Relaxed surfaces of Na2Ni7O14 (R-3)

Miller indices refer to the conventional cell with roughly a = 7.4 Å, c = 16.6 Å. A slab's termination, or an adsorbate's site, needn't be the most stable one. Unless it was free, the lattice is the bulk crystal's, which may come from another functional.

A (2-1-13) slab (16 Na, 56 Ni and 112 O atoms), relaxed in r2SCAN+U with the first 68 atoms held:
184
Lattice="12.6072 0 0 -3.6061 13.6707 0 0 0 26.9253" pbc="T T F"
O 2.085 2.228 11.428
O 0.282 9.064 11.428
Ni 1.499 0.462 11.487
Ni -0.304 7.298 11.487
O -1.003 5.572 11.568
O -2.806 12.407 11.568
O 12.323 0.973 11.816
O 10.52 7.808 11.816
Ni 9.846 6.081 11.924
Ni 8.043 12.917 11.924
O 9.095 4.355 12.005
O 7.292 11.19 12.005
O 8.068 6.58 12.16
O 6.265 13.415 12.16
Ni 7.348 4.891 12.337
Ni 5.545 11.727 12.337
O 6.67 3.135 12.411
O 4.867 9.971 12.411
Na 8.831 1.984 12.582
Na 3.419 6.553 12.573
Na 7.028 8.819 12.582
Na 1.616 13.388 12.573
O 5.58 5.401 12.744
O 3.777 12.236 12.744
Ni 4.902 3.645 12.818
Ni 3.099 10.481 12.818
O 4.181 1.957 12.995
O 2.378 8.792 12.995
O 3.155 4.181 13.15
O 1.352 11.017 13.15
Ni 2.403 2.455 13.231
Ni 0.6 9.291 13.231
O 1.729 0.728 13.339
O -0.074 7.563 13.339
O 0.646 2.965 13.587
O -1.157 9.8 13.587
Ni -0.054 1.239 13.667
O 10.164 6.308 13.726
Ni -1.857 8.074 13.667
O 8.361 13.143 13.726
O 10.851 1.832 14.056
Ni 8.286 6.831 14.121
O 9.048 8.668 14.056
Ni 6.482 13.666 14.121
O 7.523 4.994 14.187
O 5.72 11.829 14.187
O 8.21 0.518 14.517
O 6.407 7.354 14.517
Ni 5.821 5.588 14.576
Ni 4.018 12.423 14.576
O 5.121 3.862 14.656
O 3.318 10.697 14.656
O 4.038 6.099 14.904
O 2.235 12.934 14.904
Ni 3.364 4.371 15.012
Ni 1.561 11.207 15.012
O 2.612 2.645 15.093
O 0.809 9.48 15.093
O 1.585 4.87 15.248
O -0.218 11.705 15.248
Ni 0.865 3.181 15.425
Ni -0.938 10.017 15.425
O 0.187 1.425 15.499
O -1.616 8.261 15.499
Na 2.348 0.274 15.67
Na 9.543 4.843 15.661
Na 0.545 7.109 15.67
Na 7.74 11.678 15.661
O -0.613 3.146 7.258
O -2.416 9.981 7.258
Ni 0.069 4.803 7.451
O 0.836 6.421 7.46
Ni -1.734 11.639 7.451
O -0.967 13.257 7.46
O 9.606 1.834 7.709
O 7.803 8.67 7.709
Ni 10.301 3.511 7.841
Ni 8.498 10.347 7.841
O 10.939 5.315 7.925
O 9.136 12.151 7.925
O 7.109 0.561 8.164
Na 11.713 0.854 8.166
O 5.306 7.397 8.164
Na 9.91 7.69 8.166
Ni 7.926 2.196 8.32
O 8.566 3.965 8.342
Ni 6.123 9.031 8.32
O 6.763 10.801 8.342
Ni 5.486 0.947 8.831
O 6.15 2.694 8.777
Ni 3.683 7.783 8.831
O 4.347 9.53 8.777
O 2.936 6.129 8.905
O 1.133 12.964 8.905
O 3.698 1.535 9.243
Ni 1.212 6.606 9.221
O 1.895 8.37 9.243
Ni -0.591 13.441 9.221
O 0.527 4.879 9.335
O -1.276 11.715 9.335
Na 2.748 3.9 9.482
Na 0.945 10.736 9.482
O 1.229 0.271 9.67
Ni -1.266 5.357 9.725
O -0.574 7.107 9.67
Ni -3.069 12.193 9.725
O 10.612 3.667 9.839
O 8.809 10.502 9.839
Ni 8.86 4.154 10.137
O 9.604 5.89 10.085
Ni 7.057 10.989 10.137
O 7.801 12.725 10.085
O 8.153 2.451 10.329
O 6.35 9.287 10.329
O 7.094 4.669 10.506
O 5.291 11.504 10.506
Ni 6.4 2.938 10.584
Ni 4.597 9.773 10.584
O 5.68 1.233 10.818
O 3.877 8.068 10.818
O 4.613 3.455 10.984
O 2.81 10.29 10.984
Ni 3.926 1.724 11.069
Ni 2.123 8.559 11.069
O 3.268 0.001 11.152
O 1.465 6.836 11.152
O -0.902 3.673 15.788
O -2.705 10.508 15.788
Ni 11.009 1.957 15.899
Ni 9.206 8.792 15.899
O 10.301 0.222 15.962
O 8.498 7.057 15.962
O 9.249 2.448 16.104
O 7.446 9.283 16.104
Ni 8.514 0.758 16.318
Ni 6.711 7.593 16.318
O 6.046 5.834 16.417
O 4.243 12.67 16.417
O 6.758 1.217 16.587
O 4.955 8.053 16.587
O 3.581 4.576 16.831
Ni 4.277 6.357 16.754
O 1.778 11.412 16.831
Ni 2.474 13.193 16.754
O 2.508 6.817 17.017
O 0.705 13.652 17.017
Ni 1.826 5.103 17.165
Ni 0.023 11.938 17.165
O 1.121 3.383 17.255
O -0.682 10.219 17.255
O 0.074 5.644 17.455
O -1.729 12.479 17.455
O 11.211 2.207 17.733
Ni -0.707 3.932 17.667
O 9.408 9.042 17.733
Ni -2.51 10.767 17.667
O 10.149 4.407 17.907
O 8.346 11.242 17.907
Ni 9.433 2.735 18.103
Ni 7.63 9.571 18.103
O 8.752 0.961 18.152
O 6.949 7.796 18.152
Ni 6.984 1.522 18.562
Na 6.862 5.268 18.55
O 4.571 6.543 18.558
Ni 5.181 8.357 18.562
Na 5.059 12.103 18.55
O 2.768 13.378 18.558
O 7.748 3.18 18.671
O 5.945 10.015 18.671
Na 3.093 2.834 18.829
Na 1.29 9.669 18.829
Ni 4.614 0.2 19.024
O 2.161 5.222 18.969
Ni 2.811 7.035 19.024
O 0.358 12.057 18.969
O 5.291 1.887 19.149
O 3.488 8.723 19.149
O -0.37 4.203 19.422
Ni 0.398 5.811 19.359
O -2.173 11.038 19.422
Ni -1.406 12.647 19.359
O 2.926 0.619 19.563
O 1.123 7.455 19.563

A (10-14) slab (16 Na, 56 Ni and 112 O atoms), relaxed in r2SCAN+U:
184
Lattice="10.2204 0 0 0 14.7626 0 0 0 29.0678" pbc="T T F"
O 5.112 5.294 6.983
O 3.099 3.158 7.678
Ni 4.924 3.686 7.678
O 2.456 5.807 8.125
O 5.89 7.485 8.159
O 2.578 13.031 8.196
Ni 4.336 6.35 8.269
O 5.315 2.054 8.443
O 5.637 8.766 8.459
O 1.727 0.999 8.615
Ni 3.523 1.565 8.591
Na 8.203 7.174 8.569
O 1.363 8.353 8.563
Ni 4.363 13.156 8.687
O 4.336 11.125 8.758
O 6.027 13.347 8.758
O 0.835 3.675 9.07
Ni 2.644 4.229 9.111
O 0.711 11.036 9.069
Ni 2.565 11.413 9.083
Na 6.934 0.573 9.169
Ni 4.051 9.226 9.152
O 4.397 4.693 9.326
O 0.013 6.276 9.525
Ni 1.853 6.891 9.504
O 0.159 13.671 9.529
O 3.8 14.717 9.506
O 3.612 7.476 9.562
Na 6.532 11.291 9.567
Ni 1.984 14.185 9.574
O 9.572 1.551 9.981
Ni 1.154 2.076 10.024
O 9.368 8.895 10
Ni 0.966 9.416 9.976
O 2.695 9.927 10.139
O 2.88 2.712 10.166
O 8.72 4.156 10.523
Ni 0.301 4.713 10.492
O 2.067 5.279 10.547
O 8.685 11.586 10.527
Ni 0.294 12.098 10.507
Na 5.257 2.994 10.624
O 2.055 12.609 10.63
Ni 9.789 14.716 10.939
O 1.511 0.547 10.995
O 7.942 6.733 10.963
Ni 9.703 7.326 10.968
O 1.241 7.885 10.987
O 7.828 14.142 11.031
O 7.266 1.956 11.387
O 7.137 9.605 11.432
Ni 9.017 2.569 11.455
O 0.575 3.14 11.475
Ni 8.935 9.999 11.47
O 0.506 10.496 11.472
Ni 8.225 5.199 11.998
O 10.007 5.781 11.965
O 6.397 12.096 12.015
Ni 8.204 12.625 11.994
O 9.983 13.147 11.974
O 6.431 4.698 12.065
Na 2.762 11.014 12.208
Na 2.639 3.853 12.347
O 9.259 0.982 12.422
Ni 7.418 7.865 12.433
O 9.201 8.4 12.41
Ni 7.468 0.463 12.457
O 5.662 7.325 12.527
O 5.661 14.743 12.527
O 8.533 3.618 12.927
O 4.924 9.927 12.925
O 8.477 11.038 12.942
O 4.973 2.564 12.994
Ni 6.757 3.112 13.041
Ni 6.682 10.523 12.958
Na 1.187 14.725 13.3
Na 1.097 7.502 13.405
Ni 5.949 5.771 13.522
O 7.749 6.19 13.497
Ni 5.912 13.165 13.48
O 7.711 13.67 13.467
O 4.135 5.323 13.603
O 4.105 12.721 13.555
O 6.944 8.961 13.941
Ni 5.212 1.033 13.995
O 7.013 1.474 13.967
Ni 5.182 8.419 13.966
O 3.398 0.551 14.105
O 3.379 7.89 14.095
O 6.205 11.586 14.44
O 2.692 10.48 14.476
Ni 4.423 11.059 14.495
O 2.691 3.177 14.628
Ni 4.473 3.704 14.573
O 6.204 4.283 14.591
O 5.517 6.873 14.972
O 5.498 14.212 14.962
O 1.952 5.801 15.127
Ni 3.715 6.344 15.101
O 1.884 13.289 15.101
Ni 3.684 13.73 15.073
O 4.791 2.042 15.513
Ni 2.947 8.992 15.546
O 4.761 9.439 15.465
O 1.185 1.093 15.601
Ni 2.984 1.598 15.588
O 1.148 8.572 15.571
Na 7.8 7.261 15.663
Na 7.71 0.038 15.768
Ni 2.139 11.651 16.027
O 0.42 3.725 16.126
Ni 2.215 4.24 16.109
O 3.972 4.836 16.143
O 0.363 11.144 16.141
O 3.923 12.199 16.073
O 3.235 0.02 16.541
O 3.234 7.438 16.54
Ni 1.478 6.898 16.634
O 9.858 13.781 16.646
Ni 1.428 14.299 16.611
O 9.916 6.362 16.657
Na 6.257 10.91 16.721
Na 6.134 3.748 16.86
O 2.466 10.064 17.003
O 9.134 1.615 17.094
Ni 0.693 2.138 17.074
O 2.499 2.666 17.052
O 9.11 8.981 17.102
Ni 0.671 9.563 17.07
O 8.391 4.266 17.595
Ni 10.181 4.764 17.597
O 1.759 5.157 17.636
O 8.321 11.622 17.593
Ni 10.1 12.194 17.613
O 1.631 12.806 17.681
O 1.068 0.621 18.037
Ni 9.327 0.047 18.128
O 7.655 6.878 18.08
Ni 9.414 7.437 18.1
O 0.954 8.03 18.105
O 7.385 14.216 18.073
O 6.841 2.154 18.438
Na 3.64 11.769 18.444
O 0.211 3.177 18.541
O 6.83 9.483 18.521
O 0.177 10.607 18.545
Ni 8.603 2.665 18.561
Ni 8.595 10.05 18.575
O 6.201 4.836 18.929
O 6.016 12.051 18.902
Ni 7.742 12.687 19.044
Ni 7.931 5.346 19.092
O 9.749 5.868 19.068
O 9.545 13.212 19.086
Ni 6.913 0.578 19.494
O 8.737 1.092 19.538
Na 2.364 3.471 19.501
O 5.285 7.287 19.506
O 8.883 8.487 19.542
O 5.096 0.046 19.562
Ni 7.043 7.872 19.564
O 4.499 10.069 19.742
Ni 4.846 5.536 19.916
Na 1.963 14.19 19.899
Ni 6.332 3.35 19.985
O 8.185 3.727 19.999
Ni 6.252 10.533 19.957
O 8.061 11.087 19.998
O 2.869 1.415 20.31
O 4.56 3.637 20.309
Ni 4.533 1.606 20.381
O 7.533 6.41 20.505
Na 0.693 7.589 20.499
Ni 5.373 13.197 20.477
O 7.17 13.763 20.453
O 3.26 5.996 20.609
O 3.582 12.709 20.625
Ni 4.56 8.412 20.799
O 6.318 1.732 20.871
O 3.007 7.278 20.909
O 6.44 8.955 20.942
Ni 3.972 11.077 21.39
O 5.797 11.605 21.39
O 3.785 9.468 22.085

A (01-15) slab (16 Na, 56 Ni and 112 O atoms, net moment 4 μB), relaxed in r2SCAN+U:
184
Lattice="12.6072 0 0 -4.3217 14.1159 0 0 0 26.4955" pbc="T T F"
O -1.027 6.815 7.745
O -3.295 13.884 7.681
O 0.877 8.491 7.855
O 2.968 1.349 7.967
O 2.336 11.829 7.982
O 11.946 2.019 8.086
O 4.459 4.701 8.05
O -2.787 9.102 8.103
Ni -1.425 13.46 8.115
Ni 1.153 1.524 8.273
O 2.379 5.762 8.288
Ni -0.959 8.611 8.284
O 0.297 12.873 8.297
Ni 2.957 4.009 8.447
Ni 0.768 6.505 8.375
Ni 0.837 11.134 8.377
O 10.448 4.336 8.526
O 1.642 9.452 8.483
O 8.305 11.387 8.521
O 3.739 2.314 8.637
Ni -0.412 3.757 8.733
Na 3.862 10.387 8.734
Ni -2.548 10.842 8.737
Na 5.967 3.232 8.766
O -0.765 10.386 8.842
O 1.351 3.266 8.864
O 8.995 6.63 8.924
O 6.804 13.673 8.921
Na 4.335 6.654 9.149
Ni 10.744 6.052 9.226
Ni 8.566 13.118 9.2
Na 2.188 13.743 9.177
O 9.56 1.85 9.377
O 7.425 8.912 9.377
O -2.304 12.51 9.515
Ni 11.322 1.265 9.64
O -0.145 5.381 9.566
Ni 9.189 8.336 9.648
O 8.007 4.093 9.786
O 5.858 11.149 9.788
O 0.439 0.684 9.985
O -1.693 7.75 10
Ni 9.789 3.547 10.083
O 6.548 6.482 10.088
Ni 7.644 10.609 10.083
O 4.382 13.532 10.1
O 11.496 2.939 10.424
O 9.359 10.019 10.426
Ni 8.248 5.842 10.451
Ni 6.087 12.895 10.458
O 7.102 1.608 10.605
O 4.949 8.668 10.594
O 10 5.283 10.769
O 7.846 12.345 10.764
Ni 8.873 1.071 10.922
Ni 6.72 8.132 10.914
O 5.559 3.759 11.013
O 3.404 10.818 11.011
O 10.625 0.464 11.202
O 8.473 7.526 11.2
Na 0.862 4.04 11.274
Na -1.287 11.194 11.262
Ni 7.336 3.339 11.354
Ni 5.182 10.394 11.354
O 3.87 6.246 11.465
O 1.712 13.304 11.485
O 9.086 2.785 11.631
O 6.934 9.844 11.629
Ni 5.741 5.615 11.683
Ni 3.584 12.67 11.697
O 4.607 1.404 11.903
O 2.443 8.467 11.887
O 7.624 5.03 12.009
O 5.467 12.081 12.018
Ni 6.37 0.855 12.178
Ni 4.208 7.913 12.162
Na 0.194 0.018 12.288
O 3.055 3.715 12.328
Na -1.978 7.085 12.294
O 0.895 10.78 12.335
O 8.136 0.386 12.479
O 5.973 7.444 12.466
Ni 4.828 3.122 12.583
Ni 2.669 10.179 12.581
O 1.512 5.962 12.756
O -0.642 13.023 12.776
O 6.581 2.584 12.901
O 4.421 9.634 12.896
Ni 3.294 5.421 13.037
O 2.213 1.266 13.141
O 0.048 8.33 13.13
Ni 1.139 12.481 13.055
O 4.999 4.802 13.355
Ni 1.752 7.703 13.441
O 2.842 11.854 13.365
Ni 3.918 0.646 13.459
O 0.631 3.484 13.595
O -1.53 10.55 13.6
O 5.7 0.106 13.74
O 3.533 7.161 13.719
Ni 2.384 2.946 13.912
Ni 0.222 10.005 13.914
O -0.924 5.682 14.017
O -3.083 12.739 14.029
O 4.157 2.352 14.167
Na 7.018 6.049 14.207
O 1.996 9.404 14.16
Na 4.868 13.098 14.202
Ni 0.842 5.213 14.317
Ni -1.318 12.271 14.334
O 12.196 1.038 14.486
O 10.03 8.102 14.478
O 2.605 4.663 14.592
O 0.447 11.717 14.608
Ni 1.471 0.452 14.813
Ni -0.693 7.513 14.799
O 10.733 3.283 14.865
O 8.563 10.34 14.866
O 1.178 6.88 15.01
O -0.979 13.938 15.031
Ni -0.124 2.728 15.141
Ni -2.291 9.789 15.142
Na 6.35 2.028 15.222
Na 4.177 8.99 15.233
O 9.194 5.603 15.294
O 7.024 12.658 15.296
O 1.653 2.309 15.483
O -0.513 9.366 15.484
Ni 10.947 4.997 15.574
Ni 8.777 12.051 15.581
O 9.82 0.785 15.727
O 7.652 7.839 15.732
O 0.11 4.46 15.891
O -2.058 11.515 15.902
Ni 11.571 0.226 16.045
Ni 9.411 7.289 16.038
O 8.323 3.129 16.072
O 6.139 10.165 16.069
Ni 10.03 2.521 16.413
O -1.491 6.651 16.395
Ni 7.853 9.574 16.412
O -3.658 13.701 16.407
O 6.773 5.384 16.51
O 4.583 12.434 16.496
O 11.813 1.975 16.71
O 9.639 9.035 16.708
Ni 6.309 11.848 16.847
O 7.357 0.686 16.93
Ni 8.498 4.803 16.856
O 5.195 7.674 16.98
O 10.259 4.218 17.119
O 8.073 11.271 17.119
Ni 9.076 0.016 17.27
Na 0.702 6.441 17.318
Ni 6.931 7.066 17.295
Na -1.445 13.53 17.347
O 5.861 2.802 17.631
O 8.694 6.511 17.575
O 6.503 13.554 17.572
Na 1.246 2.836 17.73
O 3.656 9.798 17.654
Ni 7.624 2.311 17.763
Ni 5.438 9.342 17.759
Na -0.972 9.796 17.762
O 3.473 3.754 17.859
O 9.371 1.732 17.969
Ni 4.255 2.058 18.048
O 7.193 8.797 17.974
O 1.248 10.732 18.012
Ni 2.054 9.05 18.119
Ni 2.123 13.679 18.121
O 4.833 0.305 18.208
Ni 6.059 4.544 18.223
O 2.593 7.311 18.198
Ni 3.849 11.573 18.212
O 2.753 1.367 18.445
O 7.873 4.048 18.41
Ni 4.315 6.724 18.381
O 5.678 11.082 18.392
O 4.244 4.719 18.528
O 0.554 8.355 18.513
O 2.013 11.693 18.641
O 6.185 6.3 18.814
O 3.918 13.369 18.751

A (21-34) slab (12 Na, 42 Ni and 84 O atoms), relaxed in r2SCAN+U:
138
Lattice="7.0692 0 0 0.6381 17.944 0 0 0 27.8046" pbc="T T F"
O 2.843 16.807 7.324
O 3.47 1.747 7.424
O 2.101 14.196 7.41
O 6.068 6.511 7.544
O 6.979 9.081 7.531
O 0.846 11.688 7.463
O 4.799 4.07 7.552
Na 2.676 4.932 7.701
Ni 3.084 0.173 8.456
Ni 2.633 15.478 8.54
Ni 1.618 12.911 8.573
Ni 4.381 2.711 8.673
Ni 5.547 5.218 8.728
Ni 6.55 7.785 8.686
Ni 0.602 10.317 8.661
O 1.547 0.831 9.581
O 2.725 3.404 9.572
O 3.823 5.935 9.636
O 6.02 11.03 9.594
Na 4.682 13.158 9.585
O 7.094 13.601 9.566
O 1.084 16.188 9.602
O 4.927 8.498 9.665
O 1.567 11.437 9.773
O 2.518 14.053 9.776
O 3.552 16.599 9.768
O 4.075 1.267 9.852
O 5.222 3.814 9.935
O 0.35 8.94 9.938
O 6.339 6.413 9.966
Ni 2.565 1.907 10.679
Ni 3.699 4.462 10.747
Ni 7.033 12.128 10.713
Ni 1.034 14.701 10.698
Ni 2.109 17.276 10.675
Ni 4.808 7.037 10.777
Ni 5.915 9.589 10.76
Na 5.346 17.281 11.069
Na 0.909 7.164 11.475
O 2.135 5.04 11.623
O 6.621 15.349 11.645
O 1.079 2.548 11.682
O 4.428 10.239 11.75
O 7.685 17.909 11.683
O 3.333 7.715 11.762
O 5.423 12.81 11.758
O 2.454 0.457 11.859
O 3.519 2.994 11.913
O 4.651 5.556 11.941
O 5.79 8.126 11.949
O 6.881 10.7 11.941
O 0.886 13.253 11.899
O 1.996 15.816 11.858
Na 2.226 11.12 12.091
Ni 0.967 1.091 12.815
Ni 2.053 3.65 12.813
Ni 6.46 13.898 12.817
Ni 7.598 16.443 12.811
Ni 3.194 6.214 12.875
Ni 4.338 8.773 12.917
Ni 5.415 11.334 12.872
O 6.03 17.025 13.641
Na 4.156 1.435 13.679
O 6.596 1.772 13.796
O 0.614 4.318 13.832
O 1.731 6.878 13.839
O 2.85 9.439 13.821
O 3.91 11.945 13.8
O 4.98 14.537 13.759
O 1.966 2.163 13.971
O 3.054 4.709 14.008
O 5.308 9.887 14.045
O 6.378 12.479 14.004
O 7.438 14.985 13.983
O 1.487 17.546 13.965
Na 5.494 5.049 14.126
O 4.258 7.399 14.163
Ni 6.456 0.266 14.928
Ni 4.873 13.09 14.931
Ni 5.949 15.651 14.886
Ni 0.527 2.83 14.99
Ni 1.613 5.39 14.988
Ni 2.69 7.982 14.992
Ni 3.828 10.526 14.987
Na 0.993 13.305 15.713
O 4.998 0.923 15.862
O 6.13 3.486 15.891
O 7.196 6.023 15.945
O 1.223 8.609 15.946
O 2.333 11.171 15.904
O 3.407 13.724 15.862
O 4.497 16.298 15.855
O 4.865 11.614 16.046
O 6.955 16.709 16.042
O 1.501 3.932 16.121
O 2.603 6.515 16.12
O 5.86 14.185 16.054
O 0.446 1.44 16.18
O 3.666 9.076 16.158
Na 2.31 17.26 16.328
Na 4.939 7.145 16.738
Ni 4.372 14.835 17.043
Ni 5.48 17.387 17.027
Ni 5.951 2.018 17.057
Ni 7.085 4.573 17.124
Ni 1.11 7.148 17.128
Ni 2.184 9.723 17.105
Ni 3.255 12.296 17.09
O 3.311 0.067 17.838
O 4.428 2.666 17.869
O 2.869 15.484 17.866
O 5.576 5.214 17.952
O 6.737 7.824 18.037
O 0.701 10.371 18.029
O 1.651 12.987 18.031
O 5.361 15.926 18.138
O 5.828 0.545 18.167
O 6.926 3.076 18.231
O 1.035 5.649 18.222
O 2.135 8.236 18.201
O 3.194 10.823 18.237
Na 5.607 11.27 18.217
O 4.268 13.393 18.21
Ni 4.103 1.262 19.075
Ni 5.27 3.769 19.131
Ni 2.616 14.107 19.143
Ni 3.738 16.639 19.117
Ni 1.601 11.513 19.231
Ni 6.568 6.306 19.349
Ni 0.587 8.946 19.264
Na 6.976 1.554 20.104
O 4.851 2.41 20.252
O 2.373 12.736 20.34
O 3.309 15.343 20.272
O 4.22 17.913 20.26
O 6.183 4.732 20.379
O 1.121 10.227 20.394
O 0.378 7.615 20.48
